Relaxed crystal structures

Ag2Al2Te3S (C2), relaxed in r2SCAN+rVV10:
{"group": "C2", "cell": {"a": 12.931, "b": 6.252, "c": 6.12, "beta": 116.75}, "sites": [["Ag", "4c", 0.1121, 0, 0.8313], ["Al", "4c", 0.1183, 0.4647, 0.3849], ["Te", "2a", 0, 0.7032, 0], ["Te", "4c", 0.2476, 0.2207, 0.2635], ["S", "2b", 0, 0.2751, 0.5]]}

ZnAlSbTe (P2221), relaxed in r2SCAN+rVV10:
{"group": "P222_1", "cell": {"a": 6.076, "b": 6.155, "c": 6.143}, "sites": [["Al", "2a", 0.2377, 0, 0], ["Zn", "2b", 0.766, 0.5, 0], ["Sb", "2c", 0, 0.255, 0.25], ["Te", "2d", 0.5, 0.7489, 0.25]]}

Zn3Al2Sb2Te3 (C2), relaxed in r2SCAN+rVV10:
{"group": "C2", "cell": {"a": 13.689, "b": 6.12, "c": 9.684, "beta": 135.21}, "sites": [["Zn", "2a", 0, 0, 0], ["Zn", "4c", 0.7969, -0.0113, 0.3908], ["Al", "4c", 0.395, 0.0011, 0.1902], ["Sb", "4c", 0.1974, 0.2424, 0.0991], ["Te", "2b", 0, 0.2527, 0.5], ["Te", "4c", 0.8978, 0.7452, 0.6967]]}

ZnAlSbTe (I212121), relaxed in r2SCAN+rVV10:
{"group": "I2_12_12_1", "cell": {"a": 6.16, "b": 6.167, "c": 12.106}, "sites": [["Zn", "4c", 0, 0.25, 0.366], ["Al", "4c", 0, 0.25, 0.8696], ["Sb", "4a", 0.2486, 0, 0.25], ["Te", "4b", 0.25, 0.4993, 0]]}

ZnAlSbTe (Cc), relaxed in r2SCAN+rVV10:
{"group": "Cc", "cell": {"a": 8.671, "b": 8.671, "c": 7.49, "beta": 125.32}, "sites": [["Zn", "4a", 0, 0.8827, 0], ["Al", "4a", 0.5124, 0.8704, 0.0001], ["Sb", "4a", 0.8837, 0.8758, 0.2501], ["Te", "4a", 0.3826, 0.875, 0.25]]}

Zn2Al3Sb3Te2 (C2), relaxed in r2SCAN:
{"group": "C2", "cell": {"a": 13.785, "b": 6.162, "c": 9.754, "beta": 135.25}, "sites": [["Al", "2a", 0, 0, 0], ["Al", "4c", 0.8006, 0.0057, 0.404], ["Zn", "4c", 0.4108, -0.0029, 0.2165], ["Te", "4c", 0.2006, 0.2527, 0.0998], ["Sb", "2b", 0, 0.245, 0.5], ["Sb", "4c", 0.9024, 0.7522, 0.7026]]}

Zn2Al3Sb3Te2 (C2), relaxed in r2SCAN+rVV10:
{"group": "C2", "cell": {"a": 13.729, "b": 6.135, "c": 9.715, "beta": 135.26}, "sites": [["Al", "2a", 0, 0, 0], ["Al", "4c", 0.8006, 0.0053, 0.404], ["Zn", "4c", 0.41, -0.0031, 0.2155], ["Te", "4c", 0.201, 0.2525, 0.0997], ["Sb", "2b", 0, 0.2455, 0.5], ["Sb", "4c", 0.9027, 0.7516, 0.7029]]}

Zn6InAl8Sb9Te6 (C2), relaxed in r2SCAN+rVV10:
{"group": "C2", "cell": {"a": 13.777, "b": 18.475, "c": 9.746, "beta": 135.16}, "sites": [["In", "2a", 0, -0.003, 0], ["Al", "2a", 0, 0.3332, 0], ["Al", "2a", 0, 0.6667, 0], ["Al", "4c", 0.8, 0.002, 0.399], ["Al", "4c", 0.8036, 0.3339, 0.4089], ["Al", "4c", 0.8015, 0.6688, 0.4058], ["Zn", "4c", 0.414, 0.9994, 0.2198], ["Zn", "4c", 0.4066, 0.3312, 0.2143], ["Zn", "4c", 0.4077, 0.666, 0.2139], ["Te", "4c", 0.211, 0.0876, 0.1053], ["Te", "4c", 0.1989, 0.4177, 0.095], ["Te", "4c", 0.2003, 0.7516, 0.1007], ["Sb", "2b", 0, 0.0824, 0.5], ["Sb", "2b", 0, 0.4149, 0.5], ["Sb", "2b", 0, 0.7482, 0.5], ["Sb", "4c", 0.9046, 0.2494, 0.7059], ["Sb", "4c", 0.9005, 0.5839, 0.702], ["Sb", "4c", 0.8973, 0.9128, 0.6855]]}

Zn2Al3Sb3Te2 (Imm2), relaxed in r2SCAN+rVV10:
{"group": "Imm2", "cell": {"a": 4.337, "b": 21.661, "c": 6.123}, "sites": [["Al", "2a", 0, 0, 0], ["Al", "4d", 0, 0.4014, 0.0126], ["Zn", "4d", 0, 0.1974, 0.0172], ["Sb", "2b", 0, 0.5, 0.7525], ["Sb", "4d", 0, 0.1021, 0.7601], ["Te", "4d", 0, 0.2989, 0.7703]]}

Zn2Al3Sb3Te2 (Cmc21), relaxed in r2SCAN+rVV10:
{"group": "Cmc2_1", "cell": {"a": 21.586, "b": 7.481, "c": 7.123}, "sites": [["Al", "4a", 0, 0.3261, 0], ["Al", "8b", 0.4014, 0.3345, 0.0059], ["Zn", "8b", 0.1976, 0.3327, 0.0133], ["Sb", "4a", 0, 0.3385, 0.3748], ["Sb", "8b", 0.3979, 0.3335, 0.3785], ["Te", "8b", 0.2009, 0.3319, 0.3878]]}
